Relaxed surfaces of Ba2RuO4 (I4/mmm)

Miller indices refer to the conventional cell with roughly a = 4.0 Å, c = 13.4 Å. A slab's termination, or an adsorbate's site, needn't be the most stable one. Unless it was free, the lattice is the bulk crystal's, which may come from another functional.

A (001) slab (4 Ba, 8 O and 2 Ru atoms, net moment 4.1 μB), relaxed in r2SCAN:
14
Lattice="4.0019 0 0 0 4.0019 0 0 0 26.5922" pbc="T T F"
O 0 0 7.928
Ba 2.001 2.001 8.026
Ru 0 0 9.944
O 2.001 0 9.933
O 0 2.001 9.933
Ba 2.001 2.001 11.894
O 0 0 12.003
O 2.001 2.001 14.59
Ba 0 0 14.698
Ru 2.001 2.001 16.648
O 2.001 0 16.659
O 0 2.001 16.659
Ba 0 0 18.566
O 2.001 2.001 18.664
